Relaxed structures from a DFT study of an O vacancy holding one H in amorphous In2O3

They can include metastable forms and reference structures, such as a clean host or a free molecule. Learned potentials proposed many of the starting structures, and made any amorphous part.

A periodic cell (HIn72O107, charge +1), relaxed in r2SCAN:
180
Lattice="13.5936 0 0 0 13.5936 0 0 0 13.5936" pbc="T T T"
O 9.861 4.413 0.014
O 3.632 2.815 0.24
In 10.799 8.914 0.206
O 3.452 11.53 0.201
O 8.331 11.838 0.447
O 0.089 12.399 0.356
In 11.628 12.993 0.368
In 7.273 10.144 0.527
O 12.751 4.689 0.664
O 1.162 6.716 0.707
In 5.705 7.256 0.726
O 4.022 8.543 0.737
O 9.616 0.394 0.975
O 12.056 1.474 0.994
In 7.977 4.764 0.966
O 11.884 7.215 1.107
O 5.593 0.541 1.151
In 4.71 4.366 1.219
O 13.553 9.688 1.513
In 2.332 9.835 1.529
O 2.502 0.167 1.637
In 1.089 4.721 1.616
In 10.958 5.376 1.574
In 0.418 0.872 1.685
O 7.035 8.512 1.796
In 4.357 12.455 1.853
In 10.163 2.134 1.995
O 1.245 2.754 1.954
O 6.245 5.61 2.042
O 8.222 2.941 2.113
O 9.16 6.253 2.124
O 10.31 9.519 2.141
O 3.066 5.135 2.199
O 5.98 10.985 2.167
In 0 7.655 2.305
In 9.131 12.291 2.27
In 3.188 2.013 2.357
O 11.253 12.234 2.428
In 6.651 1.669 2.598
O 5.009 2.91 2.899
O 11.069 3.795 2.916
In 8.925 8.135 2.945
In 12.132 10.291 2.944
O 3.114 11.02 2.995
O 1.931 8.335 3.124
O 7.876 0.107 3.37
O 0.565 5.862 3.37
In 5.742 9.17 3.45
O 13.425 0.753 3.657
In 2.887 6.504 3.726
O 8.399 10.963 3.74
O 4.74 7.369 3.821
O 4.795 13.19 3.811
In 6.572 12.097 4.014
O 10.458 1.332 4.126
In 6.404 6.023 4.076
O 12.793 8.529 4.108
In 11.842 13.204 4.248
O 2.647 2.221 4.354
O 7.331 7.954 4.361
O 12.915 11.389 4.555
In 11.325 3.15 4.825
O 9.95 8.553 4.839
In 3.546 11.82 4.891
In 1.142 8.941 4.978
O 5.443 10.523 5
O 8.201 5.503 5.121
In 0.951 1.524 5.224
In 8.817 0.494 5.304
O 2.688 4.975 5.287
In 0.568 5.173 5.325
In 4.076 3.222 5.43
O 13.302 3.302 5.398
O 5.604 4.616 5.404
In 9.418 10.529 5.514
O 7.346 1.995 5.598
O 10.291 12.459 5.558
O 1.864 13.08 5.619
O 1.862 7.266 6.016
In 11.636 8.169 6.027
O 2.245 10.404 5.973
O 7.182 12.679 6.036
H 12.517 0.274 6.103
In 8.503 7.356 6.128
In 7.434 3.982 6.237
In 0.488 11.611 6.256
O 4.445 1.391 6.371
O 10.413 3.786 6.537
O 12.858 6.324 6.485
O 13.331 9.335 6.7
O 7.949 9.514 6.714
In 6.237 0.761 6.978
In 6.258 10.904 6.986
O 4.367 12.069 6.968
In 3.186 5.821 7.205
O 10.319 6.992 7.219
In 2.982 0.212 7.337
O 9.353 0.695 7.348
O 1.353 1.596 7.289
O 10.629 9.998 7.252
O 3.893 3.922 7.537
In 11.306 13.314 7.475
In 11.477 5.248 7.736
O 7.432 6.713 7.817
In 0.596 7.658 7.772
In 3.234 10.438 7.973
O 12.986 11.947 7.981
In 9.765 2.633 8.228
O 5.148 9.619 8.22
O 7.744 3.572 8.252
O 11.683 1.632 8.436
O 4.186 6.901 8.601
In 8.949 9.709 8.575
O 1.628 6.09 8.728
In 12.199 10.084 8.714
O 7.576 11.407 8.683
O 2.243 12.216 8.682
In 0.143 2.266 8.783
O 13.093 4.242 8.768
O 1.873 9.097 8.784
In 5.989 7.796 8.888
O 6.774 0.745 8.952
O 12.554 8.033 9.021
O 3.881 0.903 9.099
In 8.549 13.23 9.199
In 3.854 2.937 9.28
O 10.178 4.526 9.253
In 8.221 5.46 9.323
O 10.598 12.574 9.343
In 2.693 7.578 9.941
In 0.499 12.403 9.893
O 7.511 8.971 9.961
O 9.258 1.524 10.055
O 1.936 3.134 10.123
O 10.442 9.598 10.062
O 13.443 0.735 10.237
In 7.245 2.34 10.293
In 0.625 4.977 10.38
In 3.592 13.007 10.443
In 11.328 1.035 10.527
O 6.583 6.453 10.452
In 11.325 7.63 10.611
In 6.74 10.846 10.656
O 12.809 10.958 10.709
O 5.273 3.229 10.814
O 4.745 11.361 10.775
O 9.504 6.643 10.857
O 8.046 4.148 11.072
In 10.613 11.381 11.219
O 8.441 12.043 11.153
O 12.165 5.733 11.268
O 3.887 8.247 11.437
O 1.916 12.102 11.402
In 10.231 4.515 11.491
O 1.406 6.701 11.453
O 11.504 2.823 11.596
In 7.901 7.753 11.709
In 6.08 4.97 11.873
O 7.032 1.052 12.002
O 3.559 0.779 12.089
O 10.69 13.363 12.098
In 2.263 2.571 12.214
O 12.315 8.424 12.337
O 0.856 4.127 12.383
O 6.189 9.701 12.429
In 4.008 10.089 12.382
In 13.498 10.348 12.822
In 8.547 13.493 12.762
In 13.196 6.481 12.921
In 5.323 1.706 13.002
In 2.788 7.269 13.031
O 8.896 9.009 13.031
O 0.814 1.342 13.097
In 12.853 2.878 13.131
O 1.801 9.452 13.074
O 4.444 5.86 13.183
O 7.225 6.364 13.151
O 11.397 10.912 13.178
In 2.025 13.089 13.211
O 6.314 3.631 13.56

A periodic cell (HIn72O107, charge +1), relaxed in HSE06:
180
Lattice="13.5936 0 0 0 13.5936 0 0 0 13.5936" pbc="T T T"
O 3.638 2.823 0.213
In 10.797 8.913 0.209
O 3.453 11.547 0.196
O 0.08 12.383 0.32
In 11.633 12.985 0.368
In 7.277 10.138 0.545
O 8.318 11.838 0.47
O 12.766 4.672 0.669
O 1.159 6.711 0.705
In 5.709 7.253 0.728
O 4.017 8.528 0.748
In 7.98 4.771 0.941
O 9.627 0.382 0.975
O 12.064 1.465 0.994
O 5.606 0.506 1.121
O 11.89 7.195 1.106
In 4.713 4.369 1.188
O 13.538 9.678 1.538
In 2.33 9.818 1.542
O 2.496 0.19 1.635
In 1.091 4.727 1.631
In 10.961 5.358 1.555
In 0.426 0.911 1.694
O 7.04 8.505 1.802
In 4.353 12.44 1.852
In 10.169 2.109 2.005
O 1.272 2.77 1.977
O 8.239 2.923 2.047
O 6.249 5.605 2.035
O 9.171 6.225 2.133
O 3.075 5.141 2.186
O 10.322 9.475 2.15
O 5.976 10.969 2.186
In 13.592 7.651 2.304
In 9.124 12.303 2.279
In 3.202 2.019 2.366
O 11.242 12.219 2.428
In 6.672 1.659 2.517
O 5.037 2.884 2.798
O 11.058 3.779 2.904
In 8.939 8.098 2.946
In 12.121 10.276 2.953
O 3.08 11.034 2.979
O 1.929 8.321 3.144
O 7.861 0.118 3.371
O 0.576 5.867 3.372
In 5.78 9.157 3.472
O 13.432 0.736 3.66
In 2.909 6.502 3.707
O 4.757 7.364 3.832
O 8.402 11.001 3.759
O 4.775 13.157 3.805
In 6.561 12.101 4.017
O 10.465 1.322 4.124
In 6.4 6.006 4.07
O 12.794 8.513 4.109
In 11.839 13.193 4.241
O 2.676 2.232 4.37
O 7.35 7.932 4.356
O 12.891 11.383 4.555
In 11.354 3.133 4.804
O 9.946 8.562 4.845
In 3.529 11.799 4.879
In 1.127 8.91 4.995
O 5.447 10.517 4.995
O 8.168 5.506 5.146
In 0.973 1.516 5.212
In 8.818 0.478 5.305
O 13.33 3.301 5.346
O 2.687 5.017 5.303
In 0.575 5.177 5.318
O 5.604 4.563 5.365
In 4.034 3.241 5.515
In 9.412 10.526 5.522
O 7.378 1.983 5.631
O 10.285 12.455 5.555
O 1.861 13.073 5.625
In 11.634 8.146 6.016
O 2.207 10.401 5.959
O 7.153 12.687 6.039
H 12.514 0.254 6.103
O 1.859 7.286 6.071
In 8.507 7.358 6.132
In 7.419 3.966 6.222
In 0.471 11.615 6.239
O 4.449 1.413 6.435
O 10.475 3.752 6.527
O 12.88 6.303 6.495
O 13.302 9.313 6.692
O 7.942 9.534 6.72
O 4.335 12.045 6.946
In 6.252 0.774 6.981
In 6.242 10.905 6.985
In 3.151 5.857 7.241
O 10.338 6.947 7.16
In 2.979 0.195 7.343
O 9.361 0.688 7.344
O 1.346 1.584 7.279
O 10.594 9.992 7.27
In 11.302 13.32 7.481
O 3.852 3.958 7.567
In 11.494 5.221 7.721
O 7.462 6.767 7.844
In 0.577 7.674 7.795
In 3.217 10.431 7.954
O 12.979 11.934 7.967
In 9.765 2.632 8.212
O 7.772 3.602 8.223
O 5.13 9.611 8.194
O 11.677 1.629 8.44
O 4.183 6.909 8.632
In 8.919 9.738 8.59
In 12.163 10.095 8.705
O 7.552 11.424 8.696
O 2.239 12.203 8.685
In 0.141 2.251 8.772
O 13.109 4.222 8.783
O 1.611 6.115 8.754
O 1.881 9.09 8.783
O 6.794 0.778 8.947
In 5.986 7.807 8.896
O 12.537 8.062 9.028
O 3.854 0.892 9.11
O 10.19 4.529 9.234
In 8.546 13.238 9.197
In 3.862 2.922 9.283
In 8.234 5.466 9.308
O 10.586 12.577 9.337
In 0.494 12.397 9.888
O 9.263 1.53 10.036
In 2.686 7.593 9.959
O 7.491 8.994 9.984
O 1.963 3.132 10.135
O 10.422 9.615 10.068
O 13.425 0.725 10.213
In 7.266 2.344 10.314
In 0.639 4.968 10.385
O 6.602 6.46 10.448
In 11.321 1.045 10.527
In 3.584 13.007 10.456
In 11.336 7.649 10.622
In 6.74 10.866 10.683
O 12.804 10.964 10.7
O 5.304 3.249 10.772
O 9.521 6.657 10.832
O 4.752 11.383 10.794
O 8.064 4.16 11.048
In 10.628 11.395 11.211
O 8.442 12.055 11.155
O 12.173 5.752 11.273
O 1.904 12.146 11.401
In 10.246 4.53 11.468
O 1.423 6.688 11.468
O 3.851 8.284 11.457
O 11.486 2.82 11.61
In 7.928 7.742 11.7
In 6.09 4.979 11.855
O 7.055 1.071 12.027
O 3.562 0.786 12.089
O 10.695 13.364 12.099
In 2.261 2.567 12.215
O 0.838 4.103 12.357
O 12.308 8.423 12.352
In 4.022 10.107 12.4
O 6.181 9.754 12.457
In 13.488 10.356 12.842
In 8.549 13.476 12.771
In 13.198 6.479 12.925
In 5.319 1.697 13.001
In 2.791 7.276 13.039
O 8.891 8.982 13.05
O 0.816 1.353 13.116
In 12.85 2.877 13.122
O 7.218 6.376 13.141
O 1.783 9.471 13.109
O 4.453 5.875 13.176
O 11.387 10.908 13.171
In 2.017 13.093 13.221
O 6.315 3.644 13.529
O 9.857 4.478 13.569

A periodic cell (HIn72O107, charge +1), relaxed in r2SCAN:
180
Lattice="13.5936 0 0 0 13.5936 0 0 0 13.5936" pbc="T T T"
O 9.86 4.404 0
O 3.631 2.827 0.229
In 10.791 8.947 0.212
O 3.441 11.535 0.192
O 8.288 11.852 0.438
O 0.084 12.441 0.406
In 11.611 13.007 0.39
In 7.238 10.154 0.521
O 12.747 4.707 0.659
O 1.149 6.735 0.707
In 5.693 7.254 0.698
O 4.029 8.566 0.722
In 7.967 4.738 0.938
O 9.608 0.38 0.972
O 12.048 1.487 1.002
O 5.573 0.541 1.125
O 11.854 7.222 1.114
In 4.695 4.381 1.202
O 13.518 9.702 1.496
In 2.338 9.853 1.521
O 2.491 0.191 1.625
In 1.077 4.74 1.619
In 10.952 5.357 1.567
In 0.398 0.853 1.698
O 7.017 8.505 1.772
In 4.32 12.474 1.842
O 1.213 2.759 1.896
In 10.153 2.113 2.002
O 6.237 5.608 2.018
O 8.209 2.917 2.095
O 9.138 6.193 2.109
O 5.897 10.97 2.131
O 3.055 5.131 2.212
O 10.295 9.532 2.159
In 3.164 2.046 2.325
In 13.572 7.678 2.304
In 9.124 12.268 2.262
O 11.236 12.281 2.488
In 6.627 1.658 2.564
O 4.999 2.916 2.886
O 11.058 3.778 2.916
In 8.898 8.08 2.859
In 12.125 10.337 2.933
O 3.04 11.075 2.996
O 1.921 8.355 3.109
O 7.863 0.09 3.363
O 0.549 5.885 3.368
In 5.751 9.163 3.441
O 8.249 10.84 3.592
O 13.395 0.795 3.683
In 2.867 6.52 3.729
O 4.729 7.371 3.802
O 4.778 13.212 3.794
In 6.378 6.006 4.049
In 6.532 12.097 3.978
O 12.785 8.568 4.103
O 10.415 1.322 4.163
O 2.609 2.268 4.314
O 7.339 7.92 4.337
In 11.847 13.24 4.365
O 12.907 11.409 4.554
In 11.303 3.154 4.834
O 9.933 8.363 4.78
In 3.53 11.851 4.885
In 1.142 8.973 4.964
O 5.431 10.521 4.991
O 8.155 5.404 5.093
In 0.948 1.561 5.226
In 8.729 0.557 5.305
O 2.655 4.987 5.294
In 0.542 5.197 5.326
In 9.186 10.242 5.338
O 10.005 12.213 5.258
In 4.041 3.234 5.41
O 13.285 3.323 5.399
O 5.526 4.668 5.414
O 1.855 13.107 5.62
O 7.245 1.997 5.659
O 1.858 7.295 5.998
In 11.63 8.185 6.013
O 2.25 10.431 5.977
O 7.152 12.683 6.005
In 8.507 7.213 6.11
H 10.388 12.125 6.147
In 0.481 11.627 6.243
O 4.375 1.396 6.335
In 7.304 3.988 6.296
O 10.429 3.838 6.545
O 12.844 6.359 6.483
O 7.862 9.378 6.717
O 13.321 9.354 6.689
In 6.122 0.695 6.998
In 6.255 10.912 6.974
O 4.391 12.115 6.952
O 10.586 10.057 7.109
In 3.195 5.841 7.192
O 9.509 0.673 7.255
O 1.293 1.582 7.304
O 10.306 7.035 7.26
In 2.944 0.234 7.355
O 3.89 3.934 7.534
In 11.658 13.587 7.487
In 11.49 5.28 7.761
O 7.385 6.606 7.778
In 0.604 7.688 7.765
In 3.245 10.467 7.967
O 13.125 11.912 8.054
In 9.761 2.662 8.198
O 7.736 3.564 8.277
O 5.162 9.664 8.253
O 11.738 1.825 8.496
In 8.978 9.686 8.502
O 4.2 6.95 8.562
O 7.653 11.406 8.613
O 1.655 6.133 8.725
In 12.191 10.115 8.651
O 2.328 12.249 8.732
O 13.14 4.326 8.771
In 6.019 7.806 8.845
O 1.881 9.13 8.773
O 6.854 0.709 8.905
In 0.215 2.355 8.855
O 12.548 8.065 9.001
O 3.959 0.927 9.069
In 8.669 13.23 9.088
In 3.88 2.959 9.282
O 10.18 4.548 9.258
In 8.224 5.465 9.343
O 10.749 12.699 9.318
In 2.715 7.617 9.925
O 7.547 8.97 9.911
In 0.547 12.39 9.932
O 9.284 1.538 10.002
O 10.474 9.66 9.988
O 1.958 3.165 10.12
O 13.465 0.732 10.198
In 7.271 2.318 10.27
In 0.634 5.046 10.399
O 6.58 6.474 10.441
In 3.643 13.035 10.437
In 11.352 1.068 10.537
In 11.32 7.669 10.596
In 6.801 10.863 10.608
O 5.298 3.227 10.807
O 12.834 10.968 10.759
O 4.827 11.42 10.809
O 9.499 6.68 10.851
O 8.052 4.145 11.074
O 8.507 12.056 11.09
In 10.68 11.44 11.178
O 12.161 5.773 11.266
O 1.4 6.758 11.446
O 3.887 8.282 11.434
O 1.976 12.098 11.415
In 10.243 4.534 11.488
O 11.532 2.854 11.597
In 7.882 7.782 11.706
In 6.088 4.975 11.856
O 7.045 1.054 11.99
O 3.561 0.809 12.069
O 10.704 13.399 12.108
In 2.257 2.59 12.216
O 12.29 8.446 12.339
O 0.861 4.153 12.378
O 6.229 9.678 12.38
In 4.043 10.12 12.368
In 8.559 13.482 12.732
In 13.486 10.349 12.831
In 13.173 6.512 12.931
In 5.329 1.717 12.977
In 2.773 7.308 13.024
O 0.808 1.347 13.069
In 12.865 2.888 13.148
O 7.221 6.362 13.134
O 8.883 9.002 13.06
O 1.789 9.458 13.083
O 4.424 5.87 13.165
O 11.382 10.943 13.186
In 2.017 13.108 13.204
O 6.303 3.634 13.546

A periodic cell (HIn72O107, charge +1), relaxed in HSE06:
180
Lattice="13.5936 0 0 0 13.5936 0 0 0 13.5936" pbc="T T T"
O 3.638 2.833 0.201
In 10.788 8.944 0.218
O 3.442 11.544 0.189
O 0.08 12.457 0.414
In 11.615 13.003 0.396
In 7.249 10.151 0.544
O 8.289 11.849 0.457
O 12.759 4.687 0.662
O 1.143 6.725 0.706
In 5.697 7.251 0.7
O 4.023 8.548 0.734
In 7.969 4.746 0.913
O 9.619 0.37 0.974
O 12.056 1.484 1.001
O 5.604 0.499 1.094
O 11.861 7.199 1.111
In 4.699 4.381 1.168
In 10.952 5.341 1.546
O 13.489 9.691 1.517
In 2.337 9.839 1.533
O 2.505 0.213 1.62
In 1.078 4.737 1.627
In 0.409 0.872 1.697
O 7.02 8.499 1.779
In 4.321 12.463 1.841
O 1.236 2.764 1.927
In 10.165 2.092 2.009
O 8.23 2.902 2.03
O 6.237 5.604 2.011
O 9.147 6.173 2.11
O 5.896 10.955 2.147
O 3.061 5.132 2.191
O 10.299 9.484 2.168
In 3.175 2.057 2.341
In 13.569 7.673 2.299
In 9.119 12.282 2.273
In 6.655 1.648 2.489
O 11.223 12.265 2.494
O 5.029 2.887 2.776
O 11.043 3.767 2.907
In 8.903 8.046 2.867
In 12.107 10.32 2.944
O 3.02 11.081 2.98
O 1.913 8.345 3.13
O 7.853 0.096 3.364
O 0.565 5.886 3.365
In 5.777 9.152 3.456
O 8.254 10.871 3.609
O 13.42 0.768 3.682
In 2.884 6.517 3.696
O 4.739 7.366 3.811
O 4.759 13.177 3.792
In 6.37 5.991 4.044
In 6.522 12.099 3.981
O 12.78 8.541 4.1
O 10.429 1.309 4.154
O 2.647 2.278 4.342
O 7.345 7.903 4.334
In 11.862 13.23 4.362
O 12.89 11.391 4.555
In 11.335 3.133 4.812
O 9.921 8.379 4.789
In 3.511 11.826 4.873
In 1.117 8.944 4.981
O 5.434 10.514 4.984
O 8.134 5.424 5.107
In 0.973 1.55 5.216
In 8.747 0.536 5.3
O 13.314 3.318 5.348
O 2.66 5.04 5.305
In 0.552 5.194 5.312
In 9.177 10.246 5.348
O 10.004 12.205 5.263
O 5.548 4.598 5.372
In 3.998 3.261 5.508
O 1.858 13.101 5.63
O 7.294 1.983 5.668
In 11.626 8.142 5.993
O 2.202 10.427 5.963
O 7.129 12.689 6.007
In 8.505 7.223 6.116
O 1.853 7.322 6.06
H 10.403 12.131 6.14
In 0.462 11.641 6.233
In 7.326 3.964 6.259
O 4.396 1.427 6.413
O 10.478 3.796 6.528
O 12.867 6.327 6.486
O 13.278 9.322 6.678
O 7.851 9.412 6.722
O 4.351 12.082 6.928
In 6.164 0.723 6.991
In 6.231 10.916 6.974
O 10.543 10.047 7.132
In 3.149 5.889 7.229
O 10.329 6.973 7.192
O 9.504 0.668 7.254
O 1.306 1.581 7.293
In 2.953 0.216 7.362
In 11.654 0.001 7.485
O 3.833 3.982 7.563
In 11.509 5.241 7.741
O 7.416 6.678 7.809
In 0.578 7.703 7.788
In 3.22 10.459 7.947
O 13.126 11.879 8.054
In 9.764 2.66 8.187
O 7.767 3.596 8.235
O 5.135 9.651 8.217
O 11.736 1.821 8.498
In 8.938 9.731 8.522
O 4.191 6.95 8.607
In 12.144 10.117 8.624
O 7.619 11.433 8.631
O 2.325 12.236 8.739
In 0.225 2.337 8.848
O 13.151 4.301 8.788
O 1.628 6.161 8.755
O 1.881 9.124 8.773
O 6.869 0.747 8.9
In 6.007 7.82 8.86
O 12.526 8.092 9.009
O 3.92 0.92 9.091
In 8.666 13.243 9.091
O 10.189 4.553 9.238
In 3.881 2.947 9.278
In 8.234 5.471 9.322
O 10.739 12.71 9.317
In 2.7 7.635 9.946
O 7.522 9.002 9.937
In 0.538 12.377 9.929
O 9.288 1.547 9.987
O 10.456 9.684 9.989
O 1.972 3.155 10.125
O 13.45 0.718 10.175
In 7.286 2.326 10.287
In 0.64 5.037 10.405
O 6.599 6.485 10.439
In 3.628 13.03 10.45
In 11.347 1.072 10.532
In 11.328 7.687 10.607
In 6.803 10.889 10.643
O 5.327 3.255 10.752
O 9.514 6.696 10.822
O 12.831 10.978 10.782
O 4.831 11.439 10.823
O 8.067 4.16 11.043
O 8.509 12.07 11.097
In 10.697 11.454 11.176
O 12.168 5.788 11.27
O 1.958 12.139 11.419
In 10.257 4.544 11.461
O 1.413 6.744 11.463
O 3.845 8.324 11.456
O 11.513 2.846 11.609
In 7.91 7.772 11.697
In 6.097 4.985 11.835
O 7.067 1.074 12.011
O 3.569 0.812 12.071
O 10.709 13.4 12.111
In 2.258 2.585 12.213
O 0.846 4.128 12.353
O 12.278 8.442 12.354
O 6.224 9.732 12.413
In 4.068 10.139 12.388
In 8.562 13.47 12.743
In 13.471 10.352 12.849
In 13.171 6.507 12.937
In 5.328 1.703 12.982
In 2.772 7.316 13.035
O 0.815 1.36 13.083
In 12.862 2.883 13.135
O 7.213 6.375 13.124
O 8.882 8.981 13.069
O 1.759 9.471 13.126
O 4.433 5.887 13.157
O 11.378 10.941 13.19
In 2.015 13.113 13.215
O 6.305 3.647 13.511
O 9.853 4.47 13.552

A periodic cell (HIn72O107, charge +1), relaxed in r2SCAN:
180
Lattice="13.5936 0 0 0 13.5936 0 0 0 13.5936" pbc="T T T"
O 3.432 11.586 0.146
In 10.749 8.954 0.202
O 0.089 12.344 0.18
O 3.621 2.86 0.279
In 11.66 13.01 0.384
In 7.21 10.206 0.562
O 8.359 11.836 0.609
O 12.742 4.732 0.66
O 1.141 6.767 0.7
In 5.69 7.274 0.713
O 4.002 8.559 0.725
O 12.082 1.518 1.001
In 7.977 4.778 0.966
O 9.701 0.32 1.07
O 11.855 7.274 1.124
O 5.499 0.609 1.224
In 4.699 4.407 1.232
O 13.591 9.708 1.48
In 2.333 9.851 1.502
O 2.445 0.211 1.628
In 1.087 4.761 1.602
In 10.944 5.411 1.571
In 0.409 0.972 1.748
O 7.005 8.525 1.777
In 4.267 12.489 1.851
In 10.163 2.113 2.027
O 6.246 5.628 2.034
O 1.265 2.816 2.071
O 8.216 2.926 2.084
O 9.147 6.299 2.1
O 5.816 10.972 2.125
O 3.055 5.221 2.173
O 10.298 9.631 2.15
In 13.581 7.69 2.314
In 3.224 2.02 2.368
In 9.287 12.157 2.454
O 11.48 12.292 2.472
In 6.644 1.679 2.66
O 5.02 2.968 2.936
O 11.056 3.822 2.899
In 8.889 8.188 2.91
In 12.177 10.355 2.856
O 2.957 11.117 2.975
O 1.91 8.386 3.142
O 7.846 0.058 3.316
O 0.528 5.902 3.356
In 5.793 9.168 3.473
O 8.136 10.652 3.598
O 13.443 0.684 3.722
In 2.873 6.565 3.72
O 4.741 7.383 3.823
O 4.775 13.207 3.814
In 6.536 12.079 3.926
O 10.446 1.402 4.148
In 6.384 6.006 4.072
O 12.768 8.649 4.089
O 2.703 2.205 4.38
O 7.327 7.901 4.364
In 11.831 13.272 4.492
O 9.955 12.275 4.739
In 11.305 3.218 4.823
O 9.927 8.469 4.814
O 12.988 11.315 4.803
In 3.561 11.811 4.875
In 1.127 9.032 4.992
O 5.396 10.531 4.995
O 8.208 5.438 5.077
In 8.797 0.476 5.226
In 0.967 1.588 5.212
O 2.678 5.02 5.257
In 0.555 5.227 5.313
In 4.081 3.266 5.44
O 13.301 3.345 5.376
In 9.249 10.421 5.396
H 12.471 10.759 5.414
O 7.322 1.974 5.539
O 5.591 4.662 5.469
O 1.964 13.145 5.564
O 1.813 7.303 5.999
In 11.601 8.163 6.034
O 2.303 10.413 6.004
O 7.189 12.634 5.978
In 8.498 7.274 6.108
In 7.426 3.953 6.224
O 4.51 1.489 6.471
O 10.405 3.829 6.546
O 12.819 6.348 6.476
In 0.778 11.78 6.576
O 7.896 9.442 6.71
O 13.293 9.354 6.701
In 6.282 0.711 6.965
In 6.263 10.91 6.967
O 4.421 12.119 7.019
O 10.596 10.079 7.134
In 3.159 5.87 7.182
In 3.036 0.27 7.315
O 9.373 0.63 7.266
O 1.258 1.498 7.291
O 10.29 7.024 7.271
In 11.45 13.463 7.432
O 3.743 3.936 7.527
In 11.473 5.266 7.764
O 7.407 6.644 7.788
In 0.584 7.701 7.774
In 3.304 10.455 8.027
O 12.958 11.958 8.044
In 9.751 2.627 8.193
O 7.735 3.531 8.232
O 5.185 9.602 8.198
O 11.696 1.721 8.45
O 2.059 12.174 8.414
In 8.956 9.695 8.522
O 4.194 6.896 8.594
O 1.616 6.136 8.721
In 12.162 10.116 8.681
O 7.615 11.402 8.661
In 0.171 2.309 8.82
O 13.112 4.282 8.772
O 1.898 9.119 8.779
In 6.009 7.78 8.864
O 6.768 0.696 8.967
O 12.532 8.068 9.007
O 3.769 0.94 9.139
In 8.595 13.22 9.173
In 3.86 2.986 9.28
O 10.165 4.522 9.253
In 8.207 5.43 9.313
O 10.66 12.673 9.353
In 2.706 7.594 9.933
O 7.526 8.964 9.946
In 0.514 12.439 9.904
O 9.253 1.537 10.005
O 10.444 9.647 10.011
O 1.943 3.18 10.145
O 13.439 0.768 10.251
In 7.256 2.299 10.325
In 0.625 5.022 10.392
O 6.59 6.45 10.439
In 11.316 1.048 10.53
In 3.769 13.11 10.541
In 11.314 7.656 10.597
In 6.777 10.849 10.643
O 12.828 10.98 10.725
O 4.75 11.344 10.655
O 5.288 3.228 10.799
O 9.506 6.652 10.846
O 8.037 4.136 11.068
In 10.639 11.433 11.205
O 8.457 12.056 11.177
O 12.171 5.761 11.259
O 2.03 12.214 11.295
O 1.403 6.738 11.447
O 3.907 8.267 11.422
In 10.226 4.536 11.484
O 11.497 2.846 11.59
In 7.909 7.751 11.703
In 6.078 4.98 11.866
O 3.606 0.845 12.149
O 7.061 1.033 12.072
O 10.685 13.401 12.13
In 2.277 2.62 12.239
O 12.277 8.445 12.332
In 3.989 10.124 12.344
O 0.863 4.165 12.407
O 6.162 9.8 12.43
In 13.476 10.348 12.79
In 13.172 6.524 12.926
In 8.567 13.443 12.871
In 2.78 7.298 13.02
O 8.845 9.026 13.042
O 1.81 9.481 13.029
O 0.828 1.396 13.137
In 5.356 1.747 13.062
In 12.842 2.915 13.123
O 7.211 6.375 13.14
O 4.434 5.877 13.166
O 11.357 10.925 13.178
In 1.983 13.121 13.181
O 6.304 3.66 13.561
O 9.854 4.465 13.591
